Relaxed structures from a DFT study of an adlayer of SiCl on Si-terminated IrSi(011) (axes b < a < c)

They can include metastable forms and reference structures, such as a clean host or a free molecule. Learned potentials proposed many of the starting structures, and made any amorphous part.

A slab (ClIr48Si49), relaxed in rev-vdW-DF2 with the first 48 atoms held:
98
Lattice="13.176 0 0 -5.5698 11.9409 0 0 0 25" pbc="T T F"
Si 6.923 2.416 6
Si -0.296 2.818 6
Si 2.237 5.401 6
Si 8.194 5.803 6
Si -2.449 8.386 6
Si 3.507 8.788 6
Si 6.04 11.371 6
Si -1.179 11.774 6
Ir 0.398 0.6 6.788
Ir 4.62 2.107 6.788
Ir 8.888 3.585 6.788
Ir -0.066 5.092 6.788
Ir 4.201 6.571 6.788
Ir 8.423 8.078 6.788
Ir -0.485 9.556 6.788
Ir 3.737 11.063 6.788
Ir 6.696 0.194 7.05
Ir 10.963 1.672 7.05
Ir 2.009 3.179 7.05
Ir 6.277 4.657 7.05
Ir -2.677 6.164 7.05
Ir 1.59 7.643 7.05
Ir 5.812 9.15 7.05
Ir -3.096 10.628 7.05
Si 2.703 0.961 7.837
Si 8.66 1.364 7.837
Si 11.193 3.947 7.837
Si 3.973 4.349 7.837
Si 6.506 6.932 7.837
Si -0.713 7.334 7.837
Si 1.82 9.917 7.837
Si 7.777 10.319 7.837
Si 12.434 0.724 8.916
Si 5.215 1.126 8.916
Si 7.747 3.709 8.916
Si 0.528 4.111 8.916
Si 3.061 6.694 8.916
Si 9.018 7.096 8.916
Si -1.625 9.68 8.916
Si 4.331 10.082 8.916
Ir 10.131 0.415 9.704
Ir 1.222 1.894 9.704
Ir 5.444 3.401 9.704
Ir 9.712 4.879 9.704
Ir 0.758 6.386 9.704
Ir 5.025 7.864 9.704
Ir -3.929 9.371 9.704
Ir 0.339 10.849 9.704
Ir 7.541 1.512 9.925
Ir -1.374 2.987 9.946
Ir 2.842 4.495 9.92
Ir 7.114 5.967 9.915
Ir -1.843 7.481 9.921
Ir 6.653 10.447 9.95
Ir -2.261 11.933 9.922
Ir 2.443 8.986 9.95
Si 3.518 2.276 10.746
Si 4.824 5.646 10.749
Si 7.34 8.228 10.744
Si 9.516 2.667 10.774
Si -1.177 5.273 10.761
Si 0.145 8.629 10.761
Si 2.632 11.242 10.79
Si -4.559 11.614 10.783
Si 5.316 11.511 11.738
Si 0.115 2.142 11.918
Si 6.165 2.516 11.887
Si 8.632 5.175 11.882
Si 1.471 5.525 11.882
Si 3.959 8.157 11.89
Si -3.199 8.505 11.871
Si -0.753 11.121 11.884
Ir 6.889 0.294 12.621
Ir 2.169 3.286 12.59
Ir 6.321 4.865 12.597
Ir -2.505 6.307 12.629
Ir 1.652 7.88 12.627
Ir -3.086 10.875 12.601
Ir 11.007 1.859 12.684
Ir 4.218 1.367 12.808
Ir 8.397 2.938 12.831
Ir -0.464 4.37 12.814
Ir 3.703 5.888 12.809
Ir 8.008 7.361 12.833
Ir -0.976 8.89 12.825
Ir 5.944 9.275 12.777
Ir 3.418 10.367 12.969
Ir 7.463 11.822 13.046
Si 4.433 3.653 13.401
Si 10.379 4.095 13.437
Si -0.239 6.652 13.422
Si 9.082 0.748 13.476
Si 1.881 1.102 13.474
Si 5.679 7.021 13.465
Si 8.316 9.598 13.454
Si 1.01 10.044 13.454
Si 5.467 11.081 14.279
Cl 5.354 10.999 16.348

A slab (ClIr48Si49), relaxed in rev-vdW-DF2 with the first 48 atoms held:
98
Lattice="13.176 0 0 -5.5698 11.9409 0 0 0 25" pbc="T T F"
Si 6.923 2.416 6
Si -0.296 2.818 6
Si 2.237 5.401 6
Si 8.194 5.803 6
Si -2.449 8.386 6
Si 3.507 8.788 6
Si 6.04 11.371 6
Si -1.179 11.774 6
Ir 0.398 0.6 6.788
Ir 4.62 2.107 6.788
Ir 8.888 3.585 6.788
Ir -0.066 5.092 6.788
Ir 4.201 6.571 6.788
Ir 8.423 8.078 6.788
Ir -0.485 9.556 6.788
Ir 3.737 11.063 6.788
Ir 6.696 0.194 7.05
Ir 10.963 1.672 7.05
Ir 2.009 3.179 7.05
Ir 6.277 4.657 7.05
Ir -2.677 6.164 7.05
Ir 1.59 7.643 7.05
Ir 5.812 9.15 7.05
Ir -3.096 10.628 7.05
Si 2.703 0.961 7.837
Si 8.66 1.364 7.837
Si 11.193 3.947 7.837
Si 3.973 4.349 7.837
Si 6.506 6.932 7.837
Si -0.713 7.334 7.837
Si 1.82 9.917 7.837
Si 7.777 10.319 7.837
Si 12.434 0.724 8.916
Si 5.215 1.126 8.916
Si 7.747 3.709 8.916
Si 0.528 4.111 8.916
Si 3.061 6.694 8.916
Si 9.018 7.096 8.916
Si -1.625 9.68 8.916
Si 4.331 10.082 8.916
Ir 10.131 0.415 9.704
Ir 1.222 1.894 9.704
Ir 5.444 3.401 9.704
Ir 9.712 4.879 9.704
Ir 0.758 6.386 9.704
Ir 5.025 7.864 9.704
Ir -3.929 9.371 9.704
Ir 0.339 10.849 9.704
Ir -1.376 2.996 9.926
Ir 2.842 4.492 9.915
Ir 7.098 5.968 9.95
Ir -1.84 7.481 9.946
Ir 2.431 8.956 9.922
Ir 6.642 10.459 9.922
Ir -2.256 11.939 9.92
Ir 7.553 1.536 9.95
Si 3.52 2.282 10.75
Si 4.796 5.652 10.746
Si -4.552 11.614 10.747
Si 9.518 2.661 10.791
Si -1.163 5.274 10.775
Si 7.325 8.241 10.784
Si 0.149 8.626 10.761
Si 2.63 11.242 10.762
Si 8.627 5.209 11.738
Si 0.118 2.177 11.887
Si 6.163 2.564 11.891
Si 1.485 5.537 11.883
Si 3.934 8.162 11.872
Si -3.233 8.477 11.918
Si -0.741 11.136 11.882
Si 5.271 11.485 11.885
Ir 6.886 0.354 12.628
Ir 10.975 1.893 12.622
Ir 2.181 3.311 12.599
Ir 1.648 7.862 12.63
Ir 6.034 9.267 12.602
Ir -3.064 10.823 12.592
Ir -2.527 6.287 12.686
Ir 4.215 1.372 12.811
Ir -0.444 4.378 12.832
Ir 6.339 4.835 12.787
Ir 3.73 5.895 12.835
Ir -0.969 8.893 12.815
Ir 3.343 10.34 12.826
Ir 7.506 11.868 12.809
Ir 8.395 3.005 12.97
Ir 8.004 7.289 13.046
Si 1.881 1.089 13.402
Si -0.234 6.663 13.438
Si 1.004 10.062 13.423
Si 9.119 0.687 13.455
Si 4.407 3.641 13.468
Si 10.46 4.071 13.476
Si 5.627 7.119 13.455
Si 8.254 9.639 13.475
Si 8.187 5.167 14.279
Cl 8.189 5.055 16.35

A slab (ClIr48Si49), relaxed in rev-vdW-DF2 with the first 48 atoms held:
98
Lattice="13.176 0 0 -5.5698 11.9409 0 0 0 25" pbc="T T F"
Si 6.923 2.416 6
Si -0.296 2.818 6
Si 2.237 5.401 6
Si 8.194 5.803 6
Si -2.449 8.386 6
Si 3.507 8.788 6
Si 6.04 11.371 6
Si -1.179 11.774 6
Ir 0.398 0.6 6.788
Ir 4.62 2.107 6.788
Ir 8.888 3.585 6.788
Ir -0.066 5.092 6.788
Ir 4.201 6.571 6.788
Ir 8.423 8.078 6.788
Ir -0.485 9.556 6.788
Ir 3.737 11.063 6.788
Ir 6.696 0.194 7.05
Ir 10.963 1.672 7.05
Ir 2.009 3.179 7.05
Ir 6.277 4.657 7.05
Ir -2.677 6.164 7.05
Ir 1.59 7.643 7.05
Ir 5.812 9.15 7.05
Ir -3.096 10.628 7.05
Si 2.703 0.961 7.837
Si 8.66 1.364 7.837
Si 11.193 3.947 7.837
Si 3.973 4.349 7.837
Si 6.506 6.932 7.837
Si -0.713 7.334 7.837
Si 1.82 9.917 7.837
Si 7.777 10.319 7.837
Si 12.434 0.724 8.916
Si 5.215 1.126 8.916
Si 7.747 3.709 8.916
Si 0.528 4.111 8.916
Si 3.061 6.694 8.916
Si 9.018 7.096 8.916
Si -1.625 9.68 8.916
Si 4.331 10.082 8.916
Ir 10.131 0.415 9.704
Ir 1.222 1.894 9.704
Ir 5.444 3.401 9.704
Ir 9.712 4.879 9.704
Ir 0.758 6.386 9.704
Ir 5.025 7.864 9.704
Ir -3.929 9.371 9.704
Ir 0.339 10.849 9.704
Ir 7.525 1.505 9.914
Ir -1.379 2.97 9.915
Ir 2.838 4.489 9.918
Ir 7.114 5.969 9.924
Ir -1.853 7.469 9.905
Ir 2.424 8.947 9.918
Ir 6.646 10.469 9.949
Ir -2.254 11.932 9.908
Si 3.509 2.271 10.734
Si -1.171 5.251 10.733
Si 4.819 5.636 10.743
Si 7.335 8.248 10.742
Si 0.123 8.621 10.733
Si 2.617 11.23 10.736
Si -4.525 11.591 10.704
Si 9.504 2.65 10.752
Si 5.214 11.454 11.837
Si 0.074 2.105 11.89
Si 6.12 2.481 11.882
Si 8.577 5.106 11.881
Si 1.434 5.457 11.881
Si 3.87 8.09 11.871
Si -3.273 8.442 11.855
Si -0.789 11.078 11.866
Ir -3.108 10.773 12.537
Ir 6.82 0.27 12.584
Ir 10.954 1.835 12.615
Ir 2.128 3.227 12.572
Ir 6.271 4.815 12.597
Ir -2.545 6.237 12.564
Ir 1.575 7.803 12.579
Ir 5.869 9.201 12.593
Ir 4.165 1.319 12.786
Ir 8.352 2.87 12.806
Ir -0.507 4.313 12.796
Ir 3.667 5.844 12.794
Ir 7.985 7.305 12.786
Ir -1.028 8.836 12.786
Ir 3.283 10.303 12.802
Ir 7.456 11.78 12.799
Si 9.066 0.635 13.419
Si 1.832 0.996 13.443
Si 4.384 3.596 13.399
Si 10.333 4.031 13.421
Si -0.296 6.595 13.408
Si 5.656 6.995 13.424
Si 0.947 9.996 13.418
Si 8.53 9.442 13.8
Si 6.489 10.412 14.482
Cl 5.572 10.69 16.309

A slab (Cl4Ir48Si52), relaxed in rev-vdW-DF2 with the first 48 atoms held:
104
Lattice="13.176 0 0 -5.5698 11.9409 0 0 0 25" pbc="T T F"
Si 6.923 2.416 6
Si -0.296 2.818 6
Si 2.237 5.401 6
Si 8.194 5.803 6
Si -2.449 8.386 6
Si 3.507 8.788 6
Si 6.04 11.371 6
Si -1.179 11.774 6
Ir 0.398 0.6 6.788
Ir 4.62 2.107 6.788
Ir 8.888 3.585 6.788
Ir -0.066 5.092 6.788
Ir 4.201 6.571 6.788
Ir 8.423 8.078 6.788
Ir -0.485 9.556 6.788
Ir 3.737 11.063 6.788
Ir 6.696 0.194 7.05
Ir 10.963 1.672 7.05
Ir 2.009 3.179 7.05
Ir 6.277 4.657 7.05
Ir -2.677 6.164 7.05
Ir 1.59 7.643 7.05
Ir 5.812 9.15 7.05
Ir -3.096 10.628 7.05
Si 2.703 0.961 7.837
Si 8.66 1.364 7.837
Si 11.193 3.947 7.837
Si 3.973 4.349 7.837
Si 6.506 6.932 7.837
Si -0.713 7.334 7.837
Si 1.82 9.917 7.837
Si 7.777 10.319 7.837
Si 12.434 0.724 8.916
Si 5.215 1.126 8.916
Si 7.747 3.709 8.916
Si 0.528 4.111 8.916
Si 3.061 6.694 8.916
Si 9.018 7.096 8.916
Si -1.625 9.68 8.916
Si 4.331 10.082 8.916
Ir 10.131 0.415 9.704
Ir 1.222 1.894 9.704
Ir 5.444 3.401 9.704
Ir 9.712 4.879 9.704
Ir 0.758 6.386 9.704
Ir 5.025 7.864 9.704
Ir -3.929 9.371 9.704
Ir 0.339 10.849 9.704
Ir -1.37 2.976 9.916
Ir -2.256 11.937 9.931
Ir 7.552 1.548 9.979
Ir 2.863 4.522 9.978
Ir 7.113 5.977 9.995
Ir -1.856 7.446 9.972
Ir 2.413 8.961 10.02
Ir 6.64 10.456 9.954
Si 3.489 2.283 10.742
Si 9.545 2.658 10.711
Si -1.167 5.245 10.725
Si 4.845 5.633 10.709
Si 7.337 8.258 10.713
Si 0.112 8.622 10.723
Si 2.608 11.262 10.729
Si -4.543 11.611 10.727
Si 8.57 5.086 11.801
Si 3.866 8.017 11.78
Si 0.063 2.111 11.888
Si 6.059 2.454 11.866
Si 1.382 5.473 11.872
Si -3.246 8.426 11.872
Si -0.792 11.038 11.872
Si 5.203 11.415 11.854
Ir 6.831 0.215 12.602
Ir 10.909 1.788 12.583
Ir 2.089 3.226 12.621
Ir 5.883 9.185 12.619
Ir -3.107 10.74 12.578
Ir 4.14 1.283 12.774
Ir 8.29 2.796 12.841
Ir -0.564 4.323 12.803
Ir 6.278 4.721 12.846
Ir 3.633 5.744 12.814
Ir -2.646 6.24 12.801
Ir -0.98 8.766 12.795
Ir 7.446 11.769 12.754
Ir 7.917 7.263 12.934
Ir 1.649 7.715 12.914
Ir 3.284 10.199 12.91
Si 1.797 1.003 13.404
Si 10.337 3.934 13.431
Si 8.199 9.573 13.44
Si 9.059 0.581 13.482
Si 4.324 3.519 13.509
Si -0.319 6.548 13.528
Si 5.609 6.96 13.526
Si 0.897 10.005 13.465
Si 4.586 9.154 14.621
Si 7.73 4.254 14.662
Si 9.137 6.185 14.701
Si 3.152 7.225 14.664
Cl 5.244 9.873 16.442
Cl 7.117 3.517 16.499
Cl 2.7 6.506 16.549
Cl 9.631 6.964 16.551

A slab (Cl4Ir48Si52), relaxed in rev-vdW-DF2 with the first 48 atoms held:
104
Lattice="13.176 0 0 -5.5698 11.9409 0 0 0 25" pbc="T T F"
Si 6.923 2.416 6
Si -0.296 2.818 6
Si 2.237 5.401 6
Si 8.194 5.803 6
Si -2.449 8.386 6
Si 3.507 8.788 6
Si 6.04 11.371 6
Si -1.179 11.774 6
Ir 0.398 0.6 6.788
Ir 4.62 2.107 6.788
Ir 8.888 3.585 6.788
Ir -0.066 5.092 6.788
Ir 4.201 6.571 6.788
Ir 8.423 8.078 6.788
Ir -0.485 9.556 6.788
Ir 3.737 11.063 6.788
Ir 6.696 0.194 7.05
Ir 10.963 1.672 7.05
Ir 2.009 3.179 7.05
Ir 6.277 4.657 7.05
Ir -2.677 6.164 7.05
Ir 1.59 7.643 7.05
Ir 5.812 9.15 7.05
Ir -3.096 10.628 7.05
Si 2.703 0.961 7.837
Si 8.66 1.364 7.837
Si 11.193 3.947 7.837
Si 3.973 4.349 7.837
Si 6.506 6.932 7.837
Si -0.713 7.334 7.837
Si 1.82 9.917 7.837
Si 7.777 10.319 7.837
Si 12.434 0.724 8.916
Si 5.215 1.126 8.916
Si 7.747 3.709 8.916
Si 0.528 4.111 8.916
Si 3.061 6.694 8.916
Si 9.018 7.096 8.916
Si -1.625 9.68 8.916
Si 4.331 10.082 8.916
Ir 10.131 0.415 9.704
Ir 1.222 1.894 9.704
Ir 5.444 3.401 9.704
Ir 9.712 4.879 9.704
Ir 0.758 6.386 9.704
Ir 5.025 7.864 9.704
Ir -3.929 9.371 9.704
Ir 0.339 10.849 9.704
Ir 7.521 1.501 9.919
Ir 7.111 5.985 9.948
Ir -1.846 7.485 9.902
Ir -2.258 11.931 9.912
Ir -1.387 2.988 10.021
Ir 2.864 4.507 10.027
Ir 2.417 8.954 9.976
Ir 6.676 10.5 10.001
Si 3.535 2.265 10.729
Si 9.49 2.645 10.738
Si -1.156 5.282 10.679
Si 0.109 8.636 10.721
Si -4.509 11.605 10.728
Si 4.861 5.619 10.793
Si 7.33 8.247 10.796
Si 2.626 11.235 10.755
Si 3.924 8.088 11.743
Si 0.071 2.09 11.805
Si 8.55 5.049 11.839
Si 6.098 2.5 11.881
Si 1.402 5.464 11.873
Si -3.303 8.467 11.855
Si -0.824 11.105 11.865
Si 5.18 11.412 11.901
Ir -2.573 6.256 12.454
Ir 6.841 0.249 12.574
Ir 5.96 9.179 12.641
Ir -3.123 10.773 12.609
Ir 6.258 4.813 12.675
Ir 4.148 1.359 12.812
Ir 8.354 2.815 12.764
Ir 2.055 3.282 12.77
Ir 1.555 7.712 12.769
Ir -1.028 8.821 12.774
Ir 10.959 1.735 12.9
Ir -0.636 4.237 12.883
Ir 3.654 5.912 12.901
Ir 7.431 11.765 12.864
Ir 3.242 10.158 12.961
Ir 8.013 7.242 13.056
Si -0.383 6.55 13.441
Si 0.86 10.034 13.426
Si 9.021 0.552 13.517
Si 1.869 0.985 13.45
Si 4.395 3.619 13.494
Si 5.689 7.006 13.525
Si 8.22 9.561 13.543
Si 10.21 4.034 13.691
Si 3.364 8.055 14.289
Si 9.42 6.077 14.599
Si 12.446 1.294 14.681
Si 0.632 3.259 14.659
Cl -2.876 6.949 16.282
Cl 3.29 7.945 16.358
Cl 11.878 0.545 16.525
Cl 1.097 4.122 16.479

A slab (Cl6Ir48Si54), relaxed in rev-vdW-DF2 with the first 48 atoms held:
108
Lattice="13.176 0 0 -5.5698 11.9409 0 0 0 25" pbc="T T F"
Si 6.923 2.416 6
Si -0.296 2.818 6
Si 2.237 5.401 6
Si 8.194 5.803 6
Si -2.449 8.386 6
Si 3.507 8.788 6
Si 6.04 11.371 6
Si -1.179 11.774 6
Ir 0.398 0.6 6.788
Ir 4.62 2.107 6.788
Ir 8.888 3.585 6.788
Ir -0.066 5.092 6.788
Ir 4.201 6.571 6.788
Ir 8.423 8.078 6.788
Ir -0.485 9.556 6.788
Ir 3.737 11.063 6.788
Ir 6.696 0.194 7.05
Ir 10.963 1.672 7.05
Ir 2.009 3.179 7.05
Ir 6.277 4.657 7.05
Ir -2.677 6.164 7.05
Ir 1.59 7.643 7.05
Ir 5.812 9.15 7.05
Ir -3.096 10.628 7.05
Si 2.703 0.961 7.837
Si 8.66 1.364 7.837
Si 11.193 3.947 7.837
Si 3.973 4.349 7.837
Si 6.506 6.932 7.837
Si -0.713 7.334 7.837
Si 1.82 9.917 7.837
Si 7.777 10.319 7.837
Si 12.434 0.724 8.916
Si 5.215 1.126 8.916
Si 7.747 3.709 8.916
Si 0.528 4.111 8.916
Si 3.061 6.694 8.916
Si 9.018 7.096 8.916
Si -1.625 9.68 8.916
Si 4.331 10.082 8.916
Ir 10.131 0.415 9.704
Ir 1.222 1.894 9.704
Ir 5.444 3.401 9.704
Ir 9.712 4.879 9.704
Ir 0.758 6.386 9.704
Ir 5.025 7.864 9.704
Ir -3.929 9.371 9.704
Ir 0.339 10.849 9.704
Ir -1.369 2.98 9.923
Ir 3.301 0.014 10.025
Ir 7.555 1.535 10.024
Ir 2.862 4.521 9.978
Ir 7.113 5.982 9.993
Ir -1.83 7.485 10.042
Ir 2.421 8.961 10.002
Ir 6.639 10.446 9.969
Si 9.558 2.656 10.728
Si -1.17 5.251 10.733
Si 4.834 5.655 10.706
Si 0.162 8.622 10.71
Si 2.644 11.244 10.742
Si -4.573 11.622 10.723
Si 3.477 2.304 10.766
Si 7.315 8.256 10.751
Si 6.051 2.474 11.847
Si 8.592 5.105 11.8
Si 3.89 8.078 11.792
Si -0.786 11.03 11.785
Si 0.084 2.122 11.879
Si 1.376 5.465 11.87
Si -3.311 8.461 11.865
Si 5.226 11.45 11.868
Ir 10.94 1.807 12.621
Ir 2.127 3.229 12.646
Ir 6.762 0.248 12.684
Ir 5.86 9.242 12.723
Ir 8.282 2.783 12.831
Ir -0.566 4.325 12.808
Ir 6.281 4.744 12.781
Ir 3.632 5.771 12.829
Ir -2.668 6.247 12.837
Ir -1.049 8.711 12.8
Ir 7.502 11.765 12.795
Ir 1.632 7.727 12.881
Ir -3.033 10.708 12.859
Ir 4.171 1.282 12.983
Ir 7.917 7.318 12.998
Ir 3.255 10.269 12.975
Si 9.097 0.621 13.531
Si 1.772 1.059 13.459
Si 4.333 3.582 13.546
Si 10.326 3.944 13.457
Si 5.601 6.98 13.5
Si 0.915 9.953 13.517
Si -0.318 6.532 13.558
Si 8.171 9.589 13.558
Si 7.685 4.266 14.632
Si -1.561 10.201 14.634
Si 5.469 0.144 14.666
Si 9.126 6.138 14.731
Si 3.106 7.239 14.672
Si 4.532 9.174 14.689
Cl 6.928 3.839 16.511
Cl 2.574 6.542 16.545
Cl 5.145 9.858 16.539
Cl 6.125 0.56 16.575
Cl -2.044 9.688 16.573
Cl 9.597 6.663 16.669

A slab (Cl6Ir48Si54), relaxed in rev-vdW-DF2 with the first 48 atoms held:
108
Lattice="13.176 0 0 -5.5698 11.9409 0 0 0 25" pbc="T T F"
Si 6.923 2.416 6
Si -0.296 2.818 6
Si 2.237 5.401 6
Si 8.194 5.803 6
Si -2.449 8.386 6
Si 3.507 8.788 6
Si 6.04 11.371 6
Si -1.179 11.774 6
Ir 0.398 0.6 6.788
Ir 4.62 2.107 6.788
Ir 8.888 3.585 6.788
Ir -0.066 5.092 6.788
Ir 4.201 6.571 6.788
Ir 8.423 8.078 6.788
Ir -0.485 9.556 6.788
Ir 3.737 11.063 6.788
Ir 6.696 0.194 7.05
Ir 10.963 1.672 7.05
Ir 2.009 3.179 7.05
Ir 6.277 4.657 7.05
Ir -2.677 6.164 7.05
Ir 1.59 7.643 7.05
Ir 5.812 9.15 7.05
Ir -3.096 10.628 7.05
Si 2.703 0.961 7.837
Si 8.66 1.364 7.837
Si 11.193 3.947 7.837
Si 3.973 4.349 7.837
Si 6.506 6.932 7.837
Si -0.713 7.334 7.837
Si 1.82 9.917 7.837
Si 7.777 10.319 7.837
Si 12.434 0.724 8.916
Si 5.215 1.126 8.916
Si 7.747 3.709 8.916
Si 0.528 4.111 8.916
Si 3.061 6.694 8.916
Si 9.018 7.096 8.916
Si -1.625 9.68 8.916
Si 4.331 10.082 8.916
Ir 10.131 0.415 9.704
Ir 1.222 1.894 9.704
Ir 5.444 3.401 9.704
Ir 9.712 4.879 9.704
Ir 0.758 6.386 9.704
Ir 5.025 7.864 9.704
Ir -3.929 9.371 9.704
Ir 0.339 10.849 9.704
Ir -1.376 2.989 9.938
Ir 2.839 4.499 9.904
Ir 2.427 8.96 9.938
Ir 6.642 10.47 9.904
Ir 7.559 1.531 10.028
Ir 7.097 5.969 10.026
Ir -1.814 7.501 10.028
Ir -2.276 11.939 10.026
Si 3.52 2.295 10.688
Si 9.562 2.631 10.747
Si 4.802 5.636 10.73
Si 7.323 8.266 10.688
Si 0.189 8.601 10.747
Si -4.571 11.607 10.73
Si -1.141 5.24 10.776
Si 2.662 11.211 10.776
Si 0.052 2.071 11.833
Si 8.537 5.022 11.789
Si 3.855 8.041 11.833
Si -0.836 10.993 11.789
Si 6.047 2.474 11.855
Si 1.368 5.491 11.853
Si -3.326 8.444 11.855
Si 5.171 11.461 11.853
Ir 2.087 3.276 12.463
Ir 5.89 9.247 12.463
Ir 6.724 0.222 12.648
Ir -2.649 6.192 12.647
Ir 10.929 1.799 12.658
Ir 3.65 5.806 12.746
Ir 1.556 7.77 12.658
Ir 7.453 11.776 12.746
Ir 8.273 2.751 12.845
Ir -1.099 8.722 12.845
Ir 4.053 1.244 12.891
Ir 6.254 4.708 12.911
Ir 7.857 7.215 12.891
Ir -3.119 10.678 12.911
Ir -0.539 4.268 13.055
Ir 3.265 10.238 13.055
Si 4.277 3.548 13.459
Si 10.311 3.949 13.517
Si 8.08 9.518 13.459
Si 0.938 9.92 13.517
Si 9.084 0.588 13.569
Si -0.289 6.559 13.569
Si 1.696 1.053 13.689
Si 5.499 7.023 13.689
Si 5.386 0.198 14.601
Si 0.892 3.098 14.596
Si 9.19 6.168 14.6
Si 4.695 9.068 14.597
Si 7.781 4.254 14.658
Si -1.593 10.225 14.658
Cl 1.771 3.981 16.274
Cl 5.575 9.951 16.274
Cl 5.94 0.792 16.49
Cl 9.745 6.762 16.489
Cl 7.3 3.847 16.621
Cl -2.075 9.819 16.621

A slab (Cl8Ir48Si56), relaxed in rev-vdW-DF2 with the first 48 atoms held:
112
Lattice="13.176 0 0 -5.5698 11.9409 0 0 0 25" pbc="T T F"
Si 6.923 2.416 6
Si -0.296 2.818 6
Si 2.237 5.401 6
Si 8.194 5.803 6
Si -2.449 8.386 6
Si 3.507 8.788 6
Si 6.04 11.371 6
Si -1.179 11.774 6
Ir 0.398 0.6 6.788
Ir 4.62 2.107 6.788
Ir 8.888 3.585 6.788
Ir -0.066 5.092 6.788
Ir 4.201 6.571 6.788
Ir 8.423 8.078 6.788
Ir -0.485 9.556 6.788
Ir 3.737 11.063 6.788
Ir 6.696 0.194 7.05
Ir 10.963 1.672 7.05
Ir 2.009 3.179 7.05
Ir 6.277 4.657 7.05
Ir -2.677 6.164 7.05
Ir 1.59 7.643 7.05
Ir 5.812 9.15 7.05
Ir -3.096 10.628 7.05
Si 2.703 0.961 7.837
Si 8.66 1.364 7.837
Si 11.193 3.947 7.837
Si 3.973 4.349 7.837
Si 6.506 6.932 7.837
Si -0.713 7.334 7.837
Si 1.82 9.917 7.837
Si 7.777 10.319 7.837
Si 12.434 0.724 8.916
Si 5.215 1.126 8.916
Si 7.747 3.709 8.916
Si 0.528 4.111 8.916
Si 3.061 6.694 8.916
Si 9.018 7.096 8.916
Si -1.625 9.68 8.916
Si 4.331 10.082 8.916
Ir 10.131 0.415 9.704
Ir 1.222 1.894 9.704
Ir 5.444 3.401 9.704
Ir 9.712 4.879 9.704
Ir 0.758 6.386 9.704
Ir 5.025 7.864 9.704
Ir -3.929 9.371 9.704
Ir 0.339 10.849 9.704
Ir 3.298 0.001 9.974
Ir 7.549 1.516 10.02
Ir -1.388 2.987 9.976
Ir 2.863 4.501 10.02
Ir 7.101 5.971 9.974
Ir -1.824 7.487 10.02
Ir 2.415 8.957 9.975
Ir 6.666 10.472 10.02
Si 9.522 2.673 10.717
Si 4.836 5.658 10.717
Si 0.15 8.644 10.717
Si -4.537 11.629 10.717
Si 3.512 2.274 10.794
Si -1.175 5.26 10.793
Si 7.315 8.245 10.793
Si 2.628 11.231 10.793
Si 0.118 2.177 11.79
Si 8.607 5.163 11.79
Si 3.921 8.148 11.79
Si -0.766 11.133 11.79
Si 6.078 2.534 11.858
Si 1.392 5.519 11.858
Si -3.295 8.505 11.858
Si 5.195 11.49 11.858
Ir 6.737 0.323 12.771
Ir 11.04 1.821 12.803
Ir 2.052 3.309 12.769
Ir 6.354 4.807 12.801
Ir -2.636 6.294 12.772
Ir 1.667 7.791 12.803
Ir 5.854 9.28 12.771
Ir -3.019 10.777 12.801
Ir 8.343 2.8 12.852
Ir 3.658 5.786 12.853
Ir -1.03 8.771 12.852
Ir 7.46 11.757 12.852
Ir 4.167 1.425 13.089
Ir -0.52 4.408 13.087
Ir 7.97 7.395 13.089
Ir 3.283 10.378 13.087
Si 1.823 1.052 13.495
Si 10.312 4.037 13.492
Si 5.626 7.022 13.494
Si 0.939 10.007 13.492
Si 9.088 0.684 13.624
Si 4.402 3.671 13.625
Si -0.285 6.655 13.624
Si 8.206 9.642 13.625
Si 12.45 1.334 14.647
Si 7.761 4.318 14.646
Si 3.076 7.304 14.647
Si -1.612 10.288 14.646
Si 5.431 0.21 14.747
Si 0.748 3.196 14.746
Si 9.234 6.181 14.748
Si 4.55 9.167 14.746
Cl 11.777 0.874 16.547
Cl 7.081 3.857 16.544
Cl 2.401 6.845 16.547
Cl -2.292 9.828 16.545
Cl 6.128 0.575 16.655
Cl 1.443 3.564 16.653
Cl 9.931 6.545 16.655
Cl 5.244 9.536 16.654
